Relaxed structures from a DFT study of the etch step (*O)3Si(OSi(CH3)3) + HF(g) → (*O)3SiF + Si(CH3)3(OH)(g) (HF replacing OSi(CH3)3) on amorphous SiO2 with 2.1 OSiMe3 and 2.1 OH per nm²

They can include metastable forms, forms that only their symmetry keeps from distorting, and reference structures, such as a clean host or a free molecule. Many lattices were held, and may come from another functional. Learned potentials proposed many of the starting structures, and made any amorphous part.

A slab (9 C, 1 F, 37 H, 60 O and 32 Si atoms), relaxed in r2SCAN+rVV10 with the first 34 atoms held:
139
Lattice="12.0481 0 0 -0.1842 12.0409 0 0 0 27.5" pbc="T T F"
H 6.495 8.504 6
H 1.397 2.37 6.221
H 5.891 4.253 6.189
H 11.44 11.547 6.235
O 0.269 11.591 6.618
O 0.771 2.226 6.933
O 8.161 3.645 7.092
H 10.633 4.226 7.212
Si 6.606 3.958 7.436
Si 6.571 8.685 7.449
Si 0.771 0.764 7.654
O 7.192 10.182 7.743
H 2.94 4.14 7.884
Si 9.444 3.98 8.027
O 5.941 2.668 8.148
O 7.549 7.546 8.092
O 5.076 8.57 8.086
O 2.237 0.405 8.21
O 6.488 5.182 8.481
O 9.145 0.083 8.704
O 11.695 0.874 8.784
O 9.067 5.368 8.81
O 3.884 10.753 8.875
O 9.703 2.679 8.951
Si 7.654 6.183 8.968
Si 7.948 10.878 9
Si 3.326 0.06 9.347
Si 10.2 1.178 9.301
Si 4.285 9.267 9.312
O 8.806 9.659 9.647
O 2.968 8.441 9.835
O 6.863 11.426 10.101
O 5.329 9.28 10.562
O 2.308 11.819 10.685
Si 3.014 4.295 9.332
O 3 5.892 9.461
O 4.474 1.166 9.665
Si 5.372 2.518 9.679
O 4.387 3.751 9.989
O 1.808 3.598 10.169
O 7.336 6.424 10.541
Si 2.853 7.02 10.576
O 6.525 2.635 10.84
O 10.332 1.073 10.902
Si 9.207 9.471 11.208
O 1.414 6.794 11.297
O 10.705 9.988 11.438
O 11.733 3.242 11.562
O 4.141 7.022 11.575
Si 1.299 3.307 11.683
O 9.012 7.965 11.73
Si 7.107 11.479 11.7
O 9.057 3.157 11.795
Si 10.459 2.324 11.934
Si 4.962 8.399 11.908
Si 7.613 2.439 12.041
Si 7.663 7.085 11.978
Si 2.018 0.291 12.14
O 7.926 0.857 12.072
O 8.201 10.371 12.099
O 1.979 1.924 12.231
O 0.331 11.816 12.347
O 6.412 8.011 12.483
O 1.665 4.572 12.669
Si 11.447 10.574 12.745
O 5.847 11.262 12.69
Si 1.155 6.122 12.755
O 3.945 9.24 12.841
O 7.93 6.063 13.19
O 0.311 9.334 13.245
O 11.676 6.181 13.326
O 2.765 11.624 13.27
O 10.752 1.757 13.407
O 7.197 2.777 13.577
O 1.939 7.152 13.758
O 10.362 11.16 13.816
Si 3.367 10.27 13.947
Si 1.163 8.482 14.328
Si 5.948 11.259 14.337
Si 10.331 0.623 14.472
H 8.038 10.473 14.455
O 8.767 0.866 14.814
Si 8.134 6.461 14.779
Si 11.218 6.613 14.847
O 7.167 10.3 14.838
O 6.209 0.728 14.857
Si 7.427 1.794 14.877
O 9.678 7.007 14.869
O 2.277 9.504 14.884
O 4.581 10.655 14.927
H 7.125 8.506 15.064
O 7.109 7.569 15.316
O 0.06 7.891 15.361
F 9.96 3.43 15.57
H 10.603 4.148 15.632
H 4.489 3.587 15.72
H 8.41 4.401 15.682
O 11.254 0.684 15.777
H 1.882 3.448 15.817
O 7.897 5.217 15.755
O 11.54 5.364 15.841
O 7.363 2.6 16.248
H 5.337 5.044 16.268
H 0.454 2.621 16.447
H 10.395 9.722 16.367
H 2.447 6.384 16.489
C 4.92 4.088 16.593
C 1.233 3.348 16.693
H 8.981 10.658 16.879
H 1.196 10.796 16.919
C 10.02 10.416 17.126
Si 0.503 4.986 17.153
H 4.929 0.914 17.251
H 4.103 4.286 17.294
Si 11.075 11.945 17.251
Si 6.222 3.027 17.39
C 1.805 6.29 17.369
H 1.841 2.935 17.505
H 1.612 0.368 17.598
H 1.376 7.27 17.591
C 0.793 11.519 17.635
C 5.462 1.453 18.039
H 9.607 1.51 18.113
H 10.007 9.88 18.081
H 2.449 6.01 18.209
H 7.608 4.825 18.341
H 6.222 0.78 18.448
H 10.583 4.219 18.432
C 10.55 1.098 18.489
C 11.419 4.898 18.621
H 0.888 11.085 18.635
H 11.231 1.935 18.665
C 7.136 3.922 18.737
H 4.747 1.667 18.841
H 11 5.882 18.851
H 7.913 3.287 19.174
H 10.354 0.617 19.452
H 6.456 4.216 19.542
H 11.944 4.543 19.513

A slab (9 C, 1 F, 37 H, 60 O and 32 Si atoms), relaxed in r2SCAN+rVV10 with the first 34 atoms held:
139
Lattice="12.0481 0 0 -0.1842 12.0409 0 0 0 27.5" pbc="T T F"
H 6.495 8.504 6
H 1.397 2.37 6.221
H 5.891 4.253 6.189
H 11.44 11.547 6.235
O 0.269 11.591 6.618
O 0.771 2.226 6.933
O 8.161 3.645 7.092
H 10.633 4.226 7.212
Si 6.606 3.958 7.436
Si 6.571 8.685 7.449
Si 0.771 0.764 7.654
O 7.192 10.182 7.743
H 2.94 4.14 7.884
Si 9.444 3.98 8.027
O 5.941 2.668 8.148
O 7.549 7.546 8.092
O 5.076 8.57 8.086
O 2.237 0.405 8.21
O 6.488 5.182 8.481
O 9.145 0.083 8.704
O 11.695 0.874 8.784
O 9.067 5.368 8.81
O 3.884 10.753 8.875
O 9.703 2.679 8.951
Si 7.654 6.183 8.968
Si 7.948 10.878 9
Si 3.326 0.06 9.347
Si 10.2 1.178 9.301
Si 4.285 9.267 9.312
O 8.806 9.659 9.647
O 2.968 8.441 9.835
O 6.863 11.426 10.101
O 5.329 9.28 10.562
O 2.308 11.819 10.685
Si 3.023 4.293 9.326
O 3.045 5.891 9.425
O 4.477 1.161 9.664
Si 5.37 2.515 9.673
O 4.388 3.745 9.994
O 1.816 3.594 10.159
O 7.35 6.412 10.55
Si 2.871 7.007 10.549
O 6.529 2.635 10.824
O 10.336 1.086 10.904
O 1.426 6.753 11.234
Si 9.194 9.474 11.212
O 10.684 10.006 11.445
O 11.746 3.243 11.559
O 4.151 7.013 11.558
Si 1.313 3.298 11.674
O 9.014 7.968 11.73
Si 7.096 11.485 11.701
O 9.056 3.172 11.779
Si 10.461 2.346 11.928
Si 4.965 8.389 11.905
Si 7.62 2.443 12.014
Si 7.673 7.081 11.989
Si 2.004 0.273 12.139
O 7.933 0.861 12.057
O 8.178 10.367 12.108
O 1.975 1.907 12.23
O 0.315 11.805 12.342
O 6.414 8.006 12.478
O 1.703 4.556 12.651
Si 1.179 6.108 12.704
O 5.828 11.309 12.696
Si 11.443 10.556 12.755
O 3.959 9.228 12.852
O 7.953 6.097 13.23
O 11.712 6.186 13.245
O 0.275 9.308 13.264
O 2.723 11.581 13.277
O 10.724 1.789 13.417
O 7.186 2.776 13.55
O 1.98 7.14 13.685
O 10.38 11.165 13.842
Si 3.321 10.223 13.956
Si 1.107 8.385 14.313
Si 5.891 11.286 14.343
H 7.98 10.497 14.433
Si 10.317 0.628 14.454
F 10.408 4.797 14.686
O 8.74 0.839 14.765
Si 7.42 1.787 14.836
Si 11.098 6.342 14.782
Si 8.145 6.537 14.816
O 7.12 10.342 14.848
O 6.173 0.756 14.893
O 2.23 9.432 14.875
O 4.527 10.672 14.931
O 9.676 7.111 14.961
H 7.124 8.579 15.08
O 7.094 7.641 15.322
O 0.041 7.689 15.299
H 8.129 4.417 15.594
O 11.182 0.774 15.8
O 7.834 5.306 15.81
H 2.845 5.969 16.121
O 7.482 2.65 16.183
H 4.443 3.248 16.217
O 11.905 5.525 16.222
H 11.564 4.617 16.265
H 10.389 9.708 16.325
H 5.265 4.778 16.579
H 2.575 7.618 16.699
H 8.98 10.662 16.809
H 1.2 10.883 16.759
C 4.988 3.803 16.988
C 2.517 6.564 16.978
C 10.015 10.415 17.073
Si 11.061 11.948 17.221
H 5.428 0.644 17.513
Si 6.508 2.88 17.525
C 0.796 11.535 17.539
H 1.598 0.397 17.566
Si 0.839 6.067 17.566
H 4.306 3.959 17.831
H 3.242 6.397 17.781
H -0.104 8.315 17.872
H 1.358 3.673 17.992
H 9.979 9.888 18.033
C 6.067 1.2 18.204
H 9.542 1.33 18.285
H 7.79 4.814 18.327
H 6.961 0.596 18.393
C -0.092 7.393 18.454
H 0.918 11.021 18.498
C 10.556 1.015 18.55
C 0.905 4.493 18.559
H 10.921 7.096 18.645
H 11.166 1.914 18.678
C 7.511 3.847 18.752
H 11.957 4.179 18.886
H 8.423 3.313 19.035
H 5.53 1.298 19.153
H 0.383 7.597 19.42
H 10.508 0.503 19.517
H 1.511 4.638 19.458
H 6.935 4.025 19.666

A slab (9 C, 1 F, 37 H, 60 O and 32 Si atoms), relaxed in r2SCAN+rVV10 with the first 34 atoms held:
139
Lattice="12.0481 0 0 -0.1842 12.0409 0 0 0 27.5" pbc="T T F"
H 6.495 8.504 6
H 1.397 2.37 6.221
H 5.891 4.253 6.189
H 11.44 11.547 6.235
O 0.269 11.591 6.618
O 0.771 2.226 6.933
O 8.161 3.645 7.092
H 10.633 4.226 7.212
Si 6.606 3.958 7.436
Si 6.571 8.685 7.449
Si 0.771 0.764 7.654
O 7.192 10.182 7.743
H 2.94 4.14 7.884
Si 9.444 3.98 8.027
O 5.941 2.668 8.148
O 7.549 7.546 8.092
O 5.076 8.57 8.086
O 2.237 0.405 8.21
O 6.488 5.182 8.481
O 9.145 0.083 8.704
O 11.695 0.874 8.784
O 9.067 5.368 8.81
O 3.884 10.753 8.875
O 9.703 2.679 8.951
Si 7.654 6.183 8.968
Si 7.948 10.878 9
Si 3.326 0.06 9.347
Si 10.2 1.178 9.301
Si 4.285 9.267 9.312
O 8.806 9.659 9.647
O 2.968 8.441 9.835
O 6.863 11.426 10.101
O 5.329 9.28 10.562
O 2.308 11.819 10.685
Si 3.023 4.292 9.326
O 3.044 5.891 9.427
O 4.477 1.162 9.664
Si 5.371 2.515 9.673
O 4.389 3.745 9.994
O 1.817 3.593 10.158
O 7.349 6.412 10.549
Si 2.87 7.008 10.55
O 6.529 2.634 10.826
O 10.336 1.086 10.904
O 1.426 6.754 11.235
Si 9.194 9.473 11.212
O 10.685 10.004 11.444
O 11.746 3.244 11.558
O 4.151 7.014 11.559
Si 1.312 3.298 11.674
O 9.014 7.968 11.729
Si 7.097 11.486 11.701
O 9.056 3.173 11.777
Si 10.461 2.347 11.927
Si 4.965 8.39 11.905
Si 7.621 2.442 12.014
Si 7.673 7.081 11.988
Si 2.004 0.273 12.139
O 7.936 0.861 12.056
O 8.178 10.367 12.107
O 1.974 1.907 12.23
O 0.315 11.803 12.341
O 6.415 8.006 12.477
O 1.703 4.556 12.65
Si 1.18 6.108 12.706
O 5.83 11.314 12.699
Si 11.445 10.554 12.754
O 3.961 9.23 12.853
O 7.953 6.097 13.229
O 11.713 6.186 13.248
O 0.277 9.306 13.263
O 2.723 11.582 13.277
O 10.724 1.789 13.415
O 7.19 2.773 13.553
O 1.981 7.139 13.687
O 10.381 11.163 13.84
Si 3.322 10.225 13.957
Si 1.108 8.384 14.313
Si 5.893 11.289 14.345
H 7.982 10.502 14.443
Si 10.321 0.627 14.451
F 10.409 4.797 14.688
O 8.744 0.833 14.765
Si 7.428 1.785 14.839
Si 11.098 6.343 14.784
Si 8.143 6.537 14.814
O 6.178 0.757 14.901
O 2.232 9.432 14.876
O 7.119 10.342 14.85
O 4.528 10.676 14.932
O 9.675 7.111 14.961
H 7.124 8.581 15.077
O 7.093 7.642 15.319
O 0.041 7.689 15.299
H 8.13 4.418 15.593
O 11.191 0.774 15.792
O 7.829 5.306 15.805
H 2.842 5.961 16.125
O 7.501 2.649 16.186
H 4.452 3.142 16.229
O 11.899 5.528 16.228
H 11.557 4.621 16.272
H 10.38 9.722 16.339
H 5.222 4.707 16.557
H 2.576 7.613 16.696
H 8.973 10.681 16.817
H 1.194 10.878 16.774
C 4.979 3.731 16.987
C 2.515 6.56 16.979
C 10.007 10.433 17.083
Si 11.06 11.962 17.221
Si 6.533 2.873 17.534
C 0.792 11.539 17.548
H 1.6 0.397 17.571
H 5.541 0.598 17.565
Si 0.837 6.069 17.57
H 4.294 3.884 17.828
H 3.239 6.395 17.784
H -0.117 8.314 17.871
H 1.344 3.671 17.993
H 9.969 9.911 18.045
C 6.156 1.192 18.246
H 9.551 1.38 18.247
H 7.762 4.862 18.29
H 7.072 0.627 18.449
C 10.558 1.055 18.53
C -0.091 7.396 18.46
H 0.906 11.031 18.512
H 11.178 1.948 18.647
C 0.903 4.496 18.564
C 7.508 3.898 18.737
H 10.925 7.093 18.664
H 11.957 4.189 18.903
H 8.433 3.394 19.034
H 5.613 1.287 19.192
H 0.392 7.61 19.418
H 10.492 0.562 19.505
H 1.521 4.638 19.456
H 6.926 4.079 19.647

A slab (9 C, 1 F, 37 H, 60 O and 32 Si atoms), relaxed in r2SCAN+rVV10 with the first 34 atoms held:
139
Lattice="12.0481 0 0 -0.1842 12.0409 0 0 0 27.5" pbc="T T F"
H 6.495 8.504 6
H 1.397 2.37 6.221
H 5.891 4.253 6.189
H 11.44 11.547 6.235
O 0.269 11.591 6.618
O 0.771 2.226 6.933
O 8.161 3.645 7.092
H 10.633 4.226 7.212
Si 6.606 3.958 7.436
Si 6.571 8.685 7.449
Si 0.771 0.764 7.654
O 7.192 10.182 7.743
H 2.94 4.14 7.884
Si 9.444 3.98 8.027
O 5.941 2.668 8.148
O 7.549 7.546 8.092
O 5.076 8.57 8.086
O 2.237 0.405 8.21
O 6.488 5.182 8.481
O 9.145 0.083 8.704
O 11.695 0.874 8.784
O 9.067 5.368 8.81
O 3.884 10.753 8.875
O 9.703 2.679 8.951
Si 7.654 6.183 8.968
Si 7.948 10.878 9
Si 3.326 0.06 9.347
Si 10.2 1.178 9.301
Si 4.285 9.267 9.312
O 8.806 9.659 9.647
O 2.968 8.441 9.835
O 6.863 11.426 10.101
O 5.329 9.28 10.562
O 2.308 11.819 10.685
Si 3.02 4.297 9.329
O 3.023 5.894 9.451
O 4.472 1.163 9.66
Si 5.365 2.513 9.668
O 4.388 3.748 9.991
O 1.81 3.604 10.158
O 7.317 6.436 10.53
Si 2.858 7.018 10.568
O 6.529 2.608 10.809
O 10.337 1.09 10.904
Si 9.2 9.473 11.214
O 1.412 6.786 11.269
O 11.729 3.271 11.535
O 10.678 10.021 11.492
O 4.14 7.024 11.576
Si 1.297 3.316 11.671
O 9.01 7.961 11.72
Si 7.103 11.478 11.703
O 9.035 3.173 11.76
Si 10.45 2.364 11.912
Si 4.966 8.398 11.912
Si 7.608 2.43 12.009
Si 7.664 7.079 11.966
Si 2.01 0.292 12.14
O 7.941 0.849 12.081
O 8.177 10.352 12.106
O 1.965 1.927 12.217
O 0.325 11.821 12.373
O 6.411 7.99 12.503
O 1.677 4.58 12.652
Si 1.165 6.129 12.736
O 5.849 11.265 12.702
Si 11.403 10.619 12.808
O 3.958 9.244 12.85
O 7.955 6.007 13.126
O 11.687 6.165 13.309
O 2.764 11.624 13.266
O 10.715 1.85 13.406
O 0.217 9.363 13.355
O 7.129 2.776 13.52
O 1.934 7.191 13.713
O 10.325 11.265 13.859
Si 3.364 10.273 13.951
Si 5.961 11.22 14.349
Si 1.147 8.483 14.351
H 7.999 10.291 14.406
Si 10.33 0.738 14.508
Si 8.259 6.266 14.719
Si 11.198 6.611 14.807
O 9.679 7.087 14.788
O 7.14 10.217 14.845
O 6.255 0.686 14.882
O 8.791 1.062 14.919
Si 7.372 1.848 14.853
O 2.27 9.508 14.883
O 4.572 10.664 14.936
H 4.229 2.668 15.006
H 4.624 4.394 15.107
H 6.974 8.068 15.192
O 7.092 7.135 15.419
O 0.099 7.805 15.395
O 8.559 4.904 15.491
C 4.366 3.508 15.697
O 11.306 0.877 15.756
H 7.918 4.229 15.777
F 11.42 5.363 15.757
O 7.111 2.784 16.139
H 3.398 3.688 16.179
H 11.111 9.914 16.605
H 0.574 3.985 16.67
H 1.695 11.592 16.709
Si 5.668 3.128 16.967
H 1.83 6.888 17.068
H 9.599 10.632 17.174
Si 11.621 0.254 17.269
H 5.019 0.774 17.341
H 1.825 1.22 17.323
H 3.331 5.996 17.346
C 10.681 10.593 17.347
O 1.174 3.758 17.387
H 6.312 5.479 17.407
C 1.419 0.212 17.451
C 2.41 6.346 17.821
C 5.226 1.636 17.98
C 6.089 4.598 18.016
H 9.748 1.483 18.312
H 10.835 10.139 18.331
H 11.271 2.384 18.437
H 11.24 6.037 18.356
H 1.529 11.891 18.442
C 10.822 1.389 18.503
Si 1.411 4.938 18.531
H 4.327 1.825 18.574
H 6.963 4.39 18.642
H 2.689 7.067 18.597
H 6.033 1.367 18.669
H 5.259 4.858 18.68
C 11.828 5.585 19.16
H 10.951 1.024 19.527
H 3.306 3.695 19.539
H 11.225 4.787 19.603
C 2.344 4.077 19.892
H -0.068 6.351 19.928
H 1.771 3.226 20.275
H 2.543 4.752 20.73

A slab (9 C, 1 F, 37 H, 60 O and 32 Si atoms), relaxed in r2SCAN+rVV10 with the first 34 atoms held:
139
Lattice="12.0481 0 0 -0.1842 12.0409 0 0 0 27.5" pbc="T T F"
H 6.495 8.504 6
H 1.397 2.37 6.221
H 5.891 4.253 6.189
H 11.44 11.547 6.235
O 0.269 11.591 6.618
O 0.771 2.226 6.933
O 8.161 3.645 7.092
H 10.633 4.226 7.212
Si 6.606 3.958 7.436
Si 6.571 8.685 7.449
Si 0.771 0.764 7.654
O 7.192 10.182 7.743
H 2.94 4.14 7.884
Si 9.444 3.98 8.027
O 5.941 2.668 8.148
O 7.549 7.546 8.092
O 5.076 8.57 8.086
O 2.237 0.405 8.21
O 6.488 5.182 8.481
O 9.145 0.083 8.704
O 11.695 0.874 8.784
O 9.067 5.368 8.81
O 3.884 10.753 8.875
O 9.703 2.679 8.951
Si 7.654 6.183 8.968
Si 7.948 10.878 9
Si 3.326 0.06 9.347
Si 10.2 1.178 9.301
Si 4.285 9.267 9.312
O 8.806 9.659 9.647
O 2.968 8.441 9.835
O 6.863 11.426 10.101
O 5.329 9.28 10.562
O 2.308 11.819 10.685
Si 3.018 4.298 9.33
O 3.031 5.896 9.446
O 4.475 1.161 9.661
Si 5.366 2.513 9.667
O 4.385 3.744 9.993
O 1.806 3.612 10.163
O 7.33 6.429 10.536
Si 2.854 7.016 10.566
O 6.541 2.613 10.797
O 10.339 1.093 10.908
Si 9.206 9.476 11.21
O 1.405 6.774 11.257
O 10.685 10.032 11.461
O 11.74 3.258 11.565
O 4.138 7.021 11.573
Si 1.307 3.324 11.682
O 9.018 7.966 11.725
Si 7.104 11.476 11.701
O 9.047 3.165 11.791
Si 10.462 2.349 11.94
Si 4.965 8.393 11.908
Si 7.61 2.429 12.003
Si 7.672 7.082 11.97
Si 2.017 0.301 12.139
O 7.94 0.849 12.078
O 8.178 10.352 12.104
O 1.988 1.936 12.22
O 0.323 11.848 12.368
O 6.412 7.987 12.496
O 1.691 4.589 12.657
Si 1.158 6.137 12.736
O 5.849 11.268 12.698
O 3.961 9.247 12.84
Si 11.408 10.632 12.778
O 7.974 6.029 13.15
O 11.695 6.173 13.331
O 0.24 9.388 13.313
O 2.771 11.63 13.262
O 10.728 1.833 13.44
O 7.099 2.777 13.504
O 1.938 7.215 13.688
O 10.302 11.255 13.813
Si 3.365 10.274 13.942
Si 1.145 8.502 14.327
Si 5.955 11.217 14.343
H 7.997 10.3 14.362
Si 10.292 0.703 14.509
Si 8.276 6.335 14.734
Si 7.332 1.845 14.834
O 7.153 10.23 14.83
O 6.223 0.681 14.887
O 8.747 1.054 14.883
Si 11.27 6.566 14.88
O 9.734 7.034 14.851
O 2.27 9.52 14.872
O 4.576 10.647 14.932
H 7.05 8.195 15.176
O 7.138 7.258 15.402
O 0.106 7.863 15.384
H 7.71 4.281 15.646
O 8.423 4.948 15.551
H 2.629 5.288 15.746
O 11.189 0.738 15.829
H 4.003 3.032 15.87
O 11.584 5.349 15.866
O 7.067 2.809 16.095
H 10.521 9.684 16.164
H 4.215 1.382 16.474
H 2.384 6.801 16.632
C 4.279 2.438 16.747
H 1.024 2.776 16.689
C 2.295 5.713 16.697
H 9.051 10.489 16.74
H 1.26 10.967 16.831
H 9.196 4.514 16.928
C 10.106 10.296 16.968
Si 0.576 5.151 17.164
H 5.732 5.358 17.173
Si 11.042 11.883 17.245
Si 5.968 2.893 17.379
H 3.529 2.634 17.52
C 0.59 3.337 17.523
H 3.001 5.376 17.465
C 0.782 11.552 17.623
H 1.522 0.446 17.735
H 11.616 2.988 17.669
F 9.437 4.141 17.772
H 10.126 9.691 17.881
C 6.025 4.652 17.958
H 9.697 1.554 18.167
H 6.668 0.696 18.27
H 7.03 4.919 18.296
H -0.11 7.229 18.3
H 1.168 3.111 18.425
C 10.379 0.811 18.594
C -0.065 6.171 18.579
H 0.881 10.989 18.556
C 6.551 1.706 18.678
H 5.34 4.794 18.8
H 10.98 5.844 18.865
H 7.515 2.02 19.086
H 9.791 0.144 19.232
H 11.084 1.35 19.231
H 5.836 1.646 19.505
H 0.586 6.086 19.454

A slab (9 C, 1 F, 37 H, 60 O and 32 Si atoms), relaxed in r2SCAN+rVV10 with the first 34 atoms held:
139
Lattice="12.0481 0 0 -0.1842 12.0409 0 0 0 27.5" pbc="T T F"
H 6.495 8.504 6
H 1.397 2.37 6.221
H 5.891 4.253 6.189
H 11.44 11.547 6.235
O 0.269 11.591 6.618
O 0.771 2.226 6.933
O 8.161 3.645 7.092
H 10.633 4.226 7.212
Si 6.606 3.958 7.436
Si 6.571 8.685 7.449
Si 0.771 0.764 7.654
O 7.192 10.182 7.743
H 2.94 4.14 7.884
Si 9.444 3.98 8.027
O 5.941 2.668 8.148
O 7.549 7.546 8.092
O 5.076 8.57 8.086
O 2.237 0.405 8.21
O 6.488 5.182 8.481
O 9.145 0.083 8.704
O 11.695 0.874 8.784
O 9.067 5.368 8.81
O 3.884 10.753 8.875
O 9.703 2.679 8.951
Si 7.654 6.183 8.968
Si 7.948 10.878 9
Si 3.326 0.06 9.347
Si 10.2 1.178 9.301
Si 4.285 9.267 9.312
O 8.806 9.659 9.647
O 2.968 8.441 9.835
O 6.863 11.426 10.101
O 5.329 9.28 10.562
O 2.308 11.819 10.685
Si 3.008 4.296 9.334
O 3.001 5.893 9.466
O 4.475 1.163 9.663
Si 5.366 2.517 9.669
O 4.381 3.747 9.991
O 1.8 3.602 10.169
O 7.323 6.433 10.533
Si 2.849 7.022 10.581
O 6.541 2.631 10.802
O 10.345 1.084 10.906
Si 9.217 9.478 11.206
O 1.413 6.796 11.304
O 10.706 10.013 11.442
O 11.745 3.242 11.599
O 4.142 7.025 11.577
Si 1.312 3.318 11.693
O 9.02 7.967 11.716
Si 7.111 11.475 11.7
O 9.064 3.156 11.804
Si 4.967 8.399 11.91
Si 10.469 2.323 11.957
Si 7.618 2.432 12.002
Si 7.671 7.092 11.961
Si 2.026 0.3 12.142
O 7.941 0.853 12.056
O 8.196 10.359 12.101
O 2.001 1.934 12.23
O 0.335 11.838 12.369
O 6.416 7.998 12.498
O 1.702 4.585 12.664
O 5.864 11.266 12.707
Si 1.178 6.134 12.776
O 3.961 9.249 12.844
Si 11.437 10.6 12.759
O 7.97 6.038 13.14
O 0.3 9.359 13.255
O 2.79 11.641 13.263
O 10.731 1.774 13.446
O 11.721 6.163 13.39
O 7.126 2.77 13.514
O 1.967 7.191 13.748
O 10.327 11.192 13.803
Si 3.377 10.284 13.945
Si 1.173 8.51 14.328
H 8.006 10.329 14.39
Si 5.962 11.233 14.354
Si 10.283 0.636 14.503
Si 8.29 6.368 14.712
O 8.716 0.931 14.82
Si 7.36 1.818 14.832
O 9.724 7.117 14.806
O 6.193 0.706 14.887
H 4.48 3.671 14.948
Si 11.255 6.636 14.906
O 2.28 9.539 14.88
O 7.16 10.25 14.853
O 4.587 10.646 14.938
H 1.789 3.668 15.224
H 7.025 8.189 15.183
H 5.345 5.149 15.412
O 7.132 7.251 15.402
O 0.107 7.92 15.383
O 8.49 4.988 15.532
H 7.815 4.289 15.634
O 11.144 0.607 15.846
C 4.794 4.285 15.799
H 0.556 2.606 15.925
H 9.712 3.965 15.891
O 11.464 5.466 15.967
O 7.169 2.777 16.114
F 10.106 3.117 16.073
C 1.313 3.357 16.16
H 3.891 4.668 16.279
H 2.375 6.438 16.508
H 9.735 9.931 16.721
H 2.084 2.884 16.777
H 4.463 1.237 16.877
Si 5.824 3.304 16.994
Si 0.541 4.816 17.012
H 11.473 9.74 16.952
C 10.583 10.235 17.346
Si 10.934 0.045 17.401
C 1.821 6.12 17.395
H 8.495 0.318 17.657
C 4.92 1.832 17.672
H 1.307 0.172 17.831
H 1.361 7.009 17.837
H 7.056 5.23 17.933
H 9.321 1.842 17.995
C 9.378 0.76 18.13
H 2.55 5.732 18.116
H 5.593 1.18 18.237
C 0.41 0.546 18.336
C 6.521 4.369 18.343
H 0.497 1.632 18.414
H 4.125 2.156 18.352
H 10.932 3.613 18.407
H 10.399 9.84 18.351
C 11.695 4.375 18.581
H 7.215 3.805 18.973
H 5.72 4.75 18.983
H 11.204 5.259 18.999
H 9.325 0.535 19.2
H 0.4 0.133 19.35
H 0.344 3.998 19.336

A slab (9 C, 1 F, 37 H, 60 O and 32 Si atoms), relaxed in r2SCAN+rVV10 with the first 34 atoms held:
139
Lattice="12.0481 0 0 -0.1842 12.0409 0 0 0 27.5" pbc="T T F"
H 6.495 8.504 6
H 1.397 2.37 6.221
H 5.891 4.253 6.189
H 11.44 11.547 6.235
O 0.269 11.591 6.618
O 0.771 2.226 6.933
O 8.161 3.645 7.092
H 10.633 4.226 7.212
Si 6.606 3.958 7.436
Si 6.571 8.685 7.449
Si 0.771 0.764 7.654
O 7.192 10.182 7.743
H 2.94 4.14 7.884
Si 9.444 3.98 8.027
O 5.941 2.668 8.148
O 7.549 7.546 8.092
O 5.076 8.57 8.086
O 2.237 0.405 8.21
O 6.488 5.182 8.481
O 9.145 0.083 8.704
O 11.695 0.874 8.784
O 9.067 5.368 8.81
O 3.884 10.753 8.875
O 9.703 2.679 8.951
Si 7.654 6.183 8.968
Si 7.948 10.878 9
Si 3.326 0.06 9.347
Si 10.2 1.178 9.301
Si 4.285 9.267 9.312
O 8.806 9.659 9.647
O 2.968 8.441 9.835
O 6.863 11.426 10.101
O 5.329 9.28 10.562
O 2.308 11.819 10.685
Si 3.014 4.294 9.332
O 3.002 5.891 9.459
O 4.475 1.165 9.665
Si 5.373 2.518 9.678
O 4.386 3.75 9.99
O 1.808 3.597 10.169
O 7.335 6.423 10.541
Si 2.855 7.019 10.574
O 6.528 2.636 10.836
O 10.332 1.071 10.902
Si 9.206 9.47 11.208
O 1.417 6.792 11.294
O 10.705 9.984 11.44
O 11.733 3.237 11.567
O 4.144 7.02 11.572
Si 1.299 3.304 11.683
O 9.011 7.964 11.73
Si 7.106 11.479 11.7
O 9.06 3.154 11.803
Si 10.46 2.317 11.939
Si 4.963 8.398 11.908
Si 7.613 2.439 12.04
Si 7.663 7.085 11.977
Si 2.017 0.287 12.141
O 7.925 0.857 12.072
O 8.2 10.371 12.099
O 1.978 1.921 12.232
O 0.33 11.81 12.349
O 6.412 8.012 12.483
O 1.665 4.57 12.667
Si 11.445 10.569 12.749
O 5.845 11.263 12.689
Si 1.158 6.121 12.752
O 3.944 9.238 12.841
O 7.928 6.062 13.191
O 11.677 6.182 13.317
O 0.308 9.329 13.253
O 2.762 11.619 13.272
O 10.756 1.744 13.41
O 7.186 2.777 13.573
O 1.941 7.148 13.759
O 10.357 11.154 13.818
Si 3.365 10.266 13.949
Si 1.164 8.476 14.332
Si 5.943 11.259 14.336
H 8.034 10.471 14.448
Si 10.32 0.616 14.475
O 8.755 0.867 14.808
Si 8.138 6.466 14.778
Si 11.218 6.609 14.839
O 7.164 10.302 14.835
O 6.199 0.728 14.859
Si 7.416 1.796 14.874
O 9.681 7.017 14.86
O 2.276 9.5 14.888
O 4.58 10.651 14.927
H 7.126 8.508 15.067
O 7.112 7.571 15.318
O 0.066 7.877 15.367
F 9.949 3.428 15.507
H 10.597 4.142 15.58
H 4.512 3.668 15.673
H 8.415 4.401 15.667
O 11.223 0.667 15.797
O 7.914 5.223 15.759
O 11.528 5.346 15.82
H 1.878 3.443 15.964
O 7.349 2.607 16.242
H 5.35 5.113 16.267
H 10.351 9.695 16.361
H 0.424 2.595 16.504
C 4.927 4.151 16.565
H 2.36 6.384 16.646
C 1.174 3.336 16.796
H 8.915 10.61 16.852
H 1.127 10.796 16.996
C 9.954 10.383 17.113
H 4.809 1.018 17.235
Si 0.398 4.969 17.198
H 4.096 4.334 17.254
Si 10.989 11.924 17.268
Si 6.205 3.066 17.369
C 1.68 6.277 17.497
H 1.734 2.939 17.649
H 1.513 0.351 17.725
H 1.238 7.253 17.709
C 0.695 11.501 17.714
C 5.395 1.515 18.013
H 9.466 1.459 18.07
H 9.934 9.846 18.068
H 10.381 4.214 18.319
H 7.621 4.834 18.329
H 6.136 0.798 18.38
H 2.288 5.988 18.361
C 10.403 1.065 18.481
C 11.207 4.884 18.577
H 11.061 1.916 18.681
C 7.126 3.943 18.722
H 0.748 11.04 18.705
H 4.722 1.747 18.845
H 10.78 5.873 18.772
H 7.884 3.294 19.17
H 10.18 0.581 19.436
H 6.444 4.255 19.519
H 11.655 4.524 19.508
